Relaxed structures: Sc3Ir on amorphous ZrO2

The learned potential PET-MAD made the oxide and the electrode by melting and quenching. DFT then relaxed the atoms toward forces of 0.1 eV/Å.

A periodic stack of oxide and electrode (Ir14O84Sc40Zr42), relaxed in r2SCAN:
180
Lattice="10.5 0 0 0 10.5 0 0 0 25.0365" pbc="T T T"
O 0.458 5.656 0.084
O 10.23 8.305 0.087
Zr 3.902 0.157 0.324
Zr 8.088 1.97 0.546
O 7.337 4.184 0.87
O 9.794 2.965 0.991
O 1.793 3.168 0.957
Zr 3.751 3.531 1.002
Zr 6.522 8.753 1.015
O 1.969 10.391 1.113
O 7.567 0.034 1.242
O 5.775 6.806 1.214
Zr 0.114 6.946 1.506
O 4.575 9.096 1.519
O 4.593 1.698 1.67
O 1.923 7.677 1.915
O 3.768 5.263 2.05
O 10.236 0.541 2.151
O 9.059 5.954 2.438
Zr 3.937 7.332 2.497
O 7.638 2.146 2.625
Zr 0.719 2.429 2.66
Zr 7.849 4.214 2.828
O 7.629 8.337 2.773
Zr 1.359 9.581 2.932
Zr 8.571 10.167 2.984
O 10.097 8.502 3.086
O 2.752 3.203 3.337
Zr 5.651 1.712 3.503
O 5.729 3.77 3.505
O 3.3 9.131 3.548
O 9.749 3.553 3.676
O 6.693 0.005 3.871
O 1.445 0.858 4.026
Zr 3.815 4.747 4.141
O 2.683 6.445 4.151
O 5.141 6.879 4.176
Zr 8.614 7.029 4.178
O 7.579 5.367 4.572
O 4.153 1.085 4.75
O 10.28 6.225 5.115
O 9.116 10.466 5.073
O 1.343 8.93 5.17
Zr 2.401 2.343 5.283
Zr 3.431 9.683 5.411
O 6.508 1.931 5.618
Zr 10.402 4.03 5.579
O 1.974 4.515 5.747
O 7.654 8.047 5.843
Zr 7.215 0.03 5.907
O 4.32 3.546 5.899
Zr 1.607 6.875 5.855
Zr 5.625 7.474 6.003
O 5.378 9.623 6.143
Zr 0.38 10.443 6.223
Zr 6.603 3.884 6.348
O 0.535 2.105 6.425
O 3.539 7.865 6.517
O 2.517 0.549 6.618
O 8.646 3.835 6.65
O 5.601 5.704 6.919
Sc 4.61 1.582 7.041
Sc 3.203 4.418 7.538
Sc 8.645 8.242 7.799
O 7.729 10.056 7.782
Sc 1.626 1.606 8.348
Ir 0.621 9.383 8.641
Sc 8.823 4.002 8.672
Sc 3.236 8.064 8.677
Ir 6.256 3.124 8.881
Sc 5.834 5.669 8.979
Sc 0.566 6.328 9.036
Sc 6.986 0.634 9.334
Ir 4.505 10.289 9.79
Ir 0.837 3.535 9.906
Ir 8.264 6.556 9.863
Sc 4.056 2.363 10.056
Sc 9.992 1.204 10.559
Sc 6.264 8.364 10.559
Sc 9.713 8.614 10.65
Sc 2.938 5.205 10.784
Sc 2.295 10 11.06
Ir 3.912 7.648 11.442
Sc 7.23 2.999 11.511
Sc 9.957 4.948 11.57
Ir 8.024 0.029 11.904
Sc 5.659 5.53 12.241
Sc 1.777 2.698 12.356
Sc 5.433 0.361 12.457
Ir 4.583 3.125 12.537
Sc 1.544 7.205 12.632
Sc 8.09 7.026 12.698
Sc 10.108 9.771 13.443
Ir 8.302 4.507 13.667
Sc 8.96 1.917 13.804
Sc 4.618 7.949 13.989
Sc 3.486 4.949 14.312
Ir 9.993 7.262 14.378
Sc 2.38 9.679 14.486
Ir 0.983 1.466 14.598
Sc 0.252 4.647 14.558
Sc 3.692 1.817 14.68
Sc 6.333 3.38 14.775
Sc 7.413 8.939 14.827
Ir 6.11 6.184 15.017
Ir 4.897 10.209 15.565
Ir 7.462 0.716 15.912
Sc 1.427 7.191 16.058
Sc 8.425 5.951 16.267
Sc 10.441 0.045 16.527
Sc 1.611 3.083 16.613
Sc 8.864 2.672 16.776
Sc 5.156 4.974 17.236
Sc 5.281 8.165 17.274
Sc 5.279 1.79 17.5
Sc 2.81 10.369 17.536
O 1.351 6.827 18.013
O 9.027 6.278 18.285
O 4.558 6.487 18.416
O 6.878 8.476 18.437
Zr 7.676 10.395 18.38
O 0.837 0.172 18.544
O 1.67 3.473 18.528
Zr 0.206 5.168 18.667
O 3.536 1.418 18.809
O 8.649 1.808 18.886
O 5.317 3.595 18.908
O 3.761 9.111 18.888
O 6.089 0.809 19.237
Zr 2.844 7.173 19.286
Zr 0.137 2.245 19.426
Zr 7.377 3.398 19.421
O 9.137 9.185 19.472
Zr 3.348 3.304 19.782
Zr 8.111 7.373 19.754
O 2.025 5.316 20.065
O 9.584 4.047 20.192
Zr 4.444 0.149 20.269
O 7.223 5.348 20.285
Zr 0.326 9.838 20.381
O 1.523 8.191 20.528
O 1.791 2.721 20.99
O 6.544 7.743 21.044
O 2.333 0.057 21.15
O 10.015 1.028 21.183
O 3.627 6.949 21.262
O 4.371 1.865 21.445
O 7.278 2.734 21.383
O 9.257 6.911 21.438
O 4.194 4.396 21.499
Zr 5.522 6.049 21.474
O 4.549 9.4 21.858
Zr 8.672 4.749 22.007
O 7.409 10.234 21.956
Zr 2.275 5.305 22.105
Zr 2.629 8.677 22.225
Zr 8.447 1.336 22.438
O 0.258 5.121 22.544
Zr 2.467 1.643 22.62
O 0.355 9.162 22.71
O 6.628 4.75 22.755
Zr 6.331 8.841 22.854
Zr 5.446 3.01 22.978
O 1.869 7.021 23.195
O 9.213 3.19 23.269
O 5.374 6.897 23.276
Zr 10.25 7.091 23.322
O 2.322 3.789 23.432
O 8.604 5.884 23.806
O 2.596 10.115 23.752
O 0.919 1.636 23.859
O 6.855 1.993 23.936
O 3.96 1.897 24.123
O 9.142 0.609 24.283
Zr 0.42 3.712 24.379
O 7.398 7.991 24.426
O 5.515 9.871 24.406
Zr 0.48 10.242 24.544
O 4.966 4.293 24.59
Zr 6.648 5.797 24.673

A periodic stack of oxide and electrode (Ir14O84Sc40Zr42), relaxed in r2SCAN:
180
Lattice="10.5 0 0 0 10.5 0 0 0 24.9241" pbc="T T T"
Zr 6.399 6.343 0.033
Zr 2.339 5.669 0.067
O 0.952 0.831 0.307
Zr 7.876 2.713 0.252
Zr 2.272 2.387 0.494
O 4.424 6.634 0.562
O 8.63 0.845 0.695
O 6.089 1.743 0.734
O 6.516 4.387 0.97
O 2.157 7.572 0.993
O 6.597 9.124 1.293
O 7.922 6.682 1.386
O 2.892 4.321 1.724
O 9.365 9.093 1.728
O 3.742 1.628 1.93
Zr 4.969 3.464 1.86
O 0.556 5.57 1.935
Zr 10.177 0.653 2.041
Zr 5.561 0.27 2.142
O 8.722 3.011 2.099
Zr 9.052 5.14 2.231
O 1.178 2.185 2.421
Zr 3.899 7.605 2.477
Zr 0.659 7.781 2.519
O 3.93 9.587 2.674
O 1.135 9.853 2.696
Zr 7.622 8.162 2.976
O 6.009 2.245 3.182
O 5.778 7.052 3.255
Zr 2.624 0.685 3.434
Zr 1.563 4.086 3.44
O 9.433 7.069 3.445
O 6.932 10.083 3.557
O 2.237 7.406 3.669
O 7.607 4.741 3.819
O 9.479 1.091 3.92
O 4.894 4.46 3.89
O 10.065 4.05 3.96
Zr 8.222 2.695 4.085
O 2.869 2.72 4.303
O 4.374 0.59 4.627
Zr 6.174 5.717 4.957
Zr 4.803 2.611 5.059
O 7.285 7.988 5.115
O 1.557 0.369 5.185
O 1.555 5.1 5.17
O 6.858 1.699 5.406
Zr 6.764 10.098 5.659
Sc 10.062 4.815 5.992
Zr 10.319 0.886 6.079
O 9.169 2.784 6.084
O 8.81 9.934 6.218
O 8.155 5.74 6.29
O 5.91 3.949 6.385
O 4.555 6.235 6.438
Zr 3.178 10.255 6.386
Zr 2.319 6.311 6.614
Zr 8.81 7.771 6.604
O 5.158 9.596 6.751
O 4.097 1.725 6.942
O 0.145 6.759 6.87
O 2.844 8.329 7.141
Sc 7.344 2.568 7.19
Sc 5.068 7.807 7.716
Sc 4.685 4.551 8.128
Sc 2.655 2.106 8.345
Sc 7.596 5.49 8.302
Sc 8.404 10.423 8.432
Sc 5.289 0.443 8.615
Ir 0.561 0.482 8.6
Ir 2.088 4.669 8.655
Sc 10.169 3 8.814
Sc 0.081 6.304 9.04
Ir 7.63 8.002 8.96
Sc 2.379 9.11 9.065
Sc 7.228 3.226 10.385
Ir 5.772 5.481 10.414
Sc 9.848 9.09 10.544
Sc 3.045 5.969 10.733
Ir 9.187 1.365 10.787
Sc 5.376 8.121 10.77
Ir 4.139 10.438 10.936
Sc 1.434 1.188 11.015
Sc 4.349 2.595 11.136
Sc 8.144 6.556 11.212
Ir 2.041 3.669 11.403
Sc 7.015 0.071 11.55
Ir 0.353 6.815 11.725
Sc 10.038 3.829 11.859
Sc 2.129 8.901 12.153
Sc 9.783 0.764 13.277
Sc 4.886 4.784 13.276
Sc 4.544 0.077 13.618
Sc 7.257 2.654 13.696
Sc 1.407 5.378 13.797
Sc 10.042 8.067 13.912
Sc 2.164 2.307 13.986
Sc 8.47 5.418 14.046
Sc 6.048 7.612 14.035
Ir 1.318 10.08 14.592
Ir 10.1 3 14.665
Sc 2.988 8.133 14.763
Ir 6.192 4.542 15.515
Sc 7.544 10.222 15.493
Ir 5.602 1.553 15.565
Ir 10.148 6.151 15.913
Ir 5.229 9.052 15.98
Sc 10.413 0.866 16.477
Sc 8.509 4.035 16.542
Sc 1.188 3.86 16.596
Sc 4.391 6.299 16.597
Sc 3.29 0.257 16.751
Sc 4.139 3.316 16.822
Sc 7.626 7.028 16.83
Sc 0.738 8.262 16.897
O 8.488 0.396 17.464
O 2.919 4.848 17.594
Zr 6.697 1.547 17.85
O 5.682 6.62 18.207
O 7.975 3.246 18.354
O 0.487 10.1 18.398
O 5.118 2.874 18.644
O 1.6 7.493 18.572
O 7.906 8.354 18.592
Zr 5.679 8.662 18.643
Zr 6.246 4.738 18.726
O 0.649 3.442 18.761
O 3.074 0.268 18.996
Zr 1.499 5.515 19.018
O 5.849 0.19 19.159
Zr 9.082 9.995 19.344
Zr 1.303 1.537 19.453
O 10.095 5.594 19.731
Zr 2.105 9.039 19.824
Zr 9.332 3.701 19.947
O 4.043 8.23 19.929
O 9.617 1.531 20.075
O 7.63 5.015 20.249
Zr 8.483 6.931 20.163
Zr 4.683 1.549 20.335
O 2.777 2.403 20.481
O 9.965 8.408 20.454
O 2.644 5.183 20.601
O 5.198 5.218 20.598
O 6.727 2.289 20.673
O 6.641 7.704 20.84
O 7.894 10.119 21.031
O 1.25 10.493 21.112
Zr 3.939 6.649 21.376
O 2.004 7.648 21.364
O 0.641 3.755 21.681
Zr 6.457 4.112 21.842
O 4.98 0.266 21.941
O 8.623 3.614 21.93
Zr 8.127 1.393 21.997
O 4.642 2.938 22.071
Zr 2.607 3.678 22.208
O 9.331 6.395 22.157
Zr 6.303 9.075 22.236
Zr 0.286 7.842 22.462
O 4.578 8.018 22.865
Zr 10.059 4.709 23.148
O 3.268 5.495 23.105
Zr 0.905 0.431 23.175
O 9.734 1.576 23.159
O 2.539 1.713 23.323
O 6.433 5.424 23.278
O 6.858 2.583 23.352
O 7.126 0.099 23.474
O 9.782 9.304 23.479
O 1.834 9.125 23.566
Zr 5.038 1.521 23.725
O 0.731 6.361 23.824
O 7.143 8.002 23.833
O 1.4 3.912 24.276
Zr 3.518 8.657 24.515
O 4.125 3.092 24.768
O 4.422 10.387 24.845
O 9.034 4.412 24.876
Zr 8.236 9.436 24.851

A periodic stack of oxide and electrode (Ir14O84Sc40Zr42), relaxed in r2SCAN:
180
Lattice="10.5 0 0 0 10.5 0 0 0 24.8563" pbc="T T T"
O 4.886 2.5 -0.001
Zr 10.323 4.071 0.251
Zr 9.268 8.881 0.308
Zr 7.426 5.737 0.388
Zr 4.022 7.332 0.509
O 2.919 0.317 0.584
O 5.192 9.071 0.634
O 8.956 2.32 0.69
O 1.516 2.623 0.752
O 2.211 8.117 0.996
Zr 6.771 2.399 1.073
O 1.295 5.12 1.099
O 0.307 10.336 1.096
O 7.883 7.597 1.199
O 5.635 6.355 1.282
O 9.077 5.163 1.586
O 5.585 0.918 1.771
O 3.723 3.934 1.843
O 8.246 10.131 1.778
O 6.751 4.302 1.857
O 10.247 7.852 1.869
Zr 2.132 9.799 2.222
Zr 6.333 9.644 2.276
Zr 9.692 1.166 2.376
Zr 1.353 6.612 2.419
O 3.561 6.813 2.631
Zr 2.052 3.098 2.777
O 10.342 3.157 2.918
Zr 4.986 5.174 2.893
O 7.795 2.185 3.018
O 1.223 0.978 3.209
Zr 8.753 7.359 3.239
Zr 8.476 4.101 3.297
O 3.909 9.722 3.421
O 6.78 8.212 3.632
O 2.106 4.903 3.688
O 1.739 8.374 3.684
O 10.396 6.187 3.923
O 3.405 2.231 4.018
O 7.701 5.834 4.034
O 5.739 3.818 4.177
O 6.302 0.153 4.291
O 9.32 0.611 4.284
Zr 3.532 7.812 4.599
O 4.686 6.112 4.83
Zr 4.29 0.753 4.933
Zr 7.704 1.645 5.205
O 8.761 8.012 5.303
Zr 0.588 1.118 5.353
O 8.468 3.637 5.353
Zr 1.197 5.152 5.478
Zr 6.848 8.992 5.549
O 0.931 3.131 5.791
O 4.698 9.037 5.921
Zr 4.981 4.176 5.973
O 2.064 7.112 6
O 5.59 1.999 6.097
O 2.647 0.827 6.224
Zr 7.953 5.983 6.257
O 0.355 9.899 6.331
O 3.037 4.639 6.483
O 7.622 0.036 6.576
O 9.99 5.614 6.573
Zr 0.001 7.864 6.559
Sc 9.676 3.32 7.084
O 6.409 4.943 7.067
O 6.738 7.714 7.176
Sc 2.459 2.856 7.486
Sc 9.276 0.303 7.777
Sc 1.871 10.188 7.846
Sc 2.591 6.305 7.957
Sc 6.064 1.532 8.137
Sc 4.962 8.599 8.128
Sc 9.977 5.788 8.871
Sc 7.872 7.977 8.953
Sc 6.858 4.541 9.06
Ir 0.077 8.497 9.091
Ir 8.441 2.342 9.277
Ir 4.319 3.181 9.593
Ir 1.807 4.514 9.564
Sc 0.764 2.11 9.928
Ir 6.194 10.158 9.886
Sc 3.653 0.74 10.037
Sc 4.247 5.663 10.459
Sc 2.517 8.337 10.534
Sc 8.702 0.359 10.841
Ir 7.887 6.215 11.016
Sc 9.179 3.916 11.316
Ir 1.208 10.45 11.334
Sc 6.046 2.196 11.39
Sc 9.703 8.104 11.502
Sc 6.14 8.37 11.638
Sc 1.09 5.778 11.685
Sc 3.053 3.54 12.383
Sc 6.123 5.137 12.731
Sc 3.459 0.621 13.118
Sc 0.337 1.596 13.419
Ir 0.383 4.117 13.523
Sc 1.405 8.892 13.499
Sc 3.452 6.574 13.66
Ir 4.596 8.984 13.724
Sc 8.68 9.867 13.851
Ir 5.066 2.858 13.987
Sc 7.991 3.048 13.976
Sc 9.152 6.061 13.99
Sc 6.565 7.775 14.775
Sc 6.079 0.692 14.879
Ir 6.833 5.209 15.198
Ir 2.298 4.485 15.401
Ir 9.94 8.23 15.36
Ir 8.89 1.398 15.58
Sc 3.271 2.21 16.067
Sc 10.482 3.542 16.236
Sc 3.781 9.216 16.169
Sc 1.347 6.753 16.286
Sc 0.819 10.296 16.298
Sc 4.479 5.466 16.354
Sc 7.176 3.355 17.016
Sc 8.481 9.961 17.146
Sc 8.02 6.798 17.198
O 4.457 9.142 18.106
O 10.425 10.178 18.125
O 3.026 2.389 18.183
O 8.017 4.981 18.154
O 0.305 3.994 18.276
O 4.103 5.6 18.415
O 1.542 6.455 18.406
Zr 2.313 4.342 18.464
O 6.569 7.141 18.686
Zr 3.432 0.478 18.828
O 6.126 3.198 18.837
Zr 3.196 7.673 18.925
Zr 0.197 8.105 18.898
O 7.78 0.123 19.016
Zr 6.069 5.306 19.282
Zr 6.246 9.103 19.265
O 8.789 2.553 19.512
O 5.275 0.551 19.749
Zr 9.929 0.817 19.743
Zr 9.354 4.611 19.667
Zr 6.913 1.775 20.033
O 2.522 9.57 20.01
O 1.089 1.678 20.384
O 9.97 6.561 20.366
O 10.197 9.368 20.524
O 2.515 4.398 20.62
O 4.728 8.286 20.649
O 7.508 4.842 20.753
O 5.116 5.671 21.106
O 7.322 8.691 21.063
O 10.241 4.226 21.443
O 8.659 0.793 21.502
O 1.957 7.154 21.711
Zr 1.423 3.1 21.776
O 6.838 2.479 21.934
Zr 3.022 9.025 21.898
Zr 9.004 9.307 22.124
Zr 3.412 5.726 22.291
Zr 0.137 6.163 22.308
Zr 6.329 4.431 22.409
Zr 6.024 8.193 22.55
O 4.394 3.98 22.812
O 4.77 9.979 22.807
O 1.708 10.022 22.95
O 1.622 4.781 23.141
O 2.532 2.124 23.236
O 4.077 7.597 23.171
Zr 8.371 1.847 23.312
O 10.025 7.937 23.311
O 10.427 2.511 23.418
O 6.564 6.289 23.413
O 7.565 8.866 23.647
O 9.55 0.06 23.788
O 9.481 5.408 23.888
Zr 1.115 0.881 24.231
O 7.338 3.772 24.163
O 6.905 0.996 24.348
O 3.566 5.623 24.462
Zr 4.775 0.475 24.575
Zr 3.247 3.632 24.627
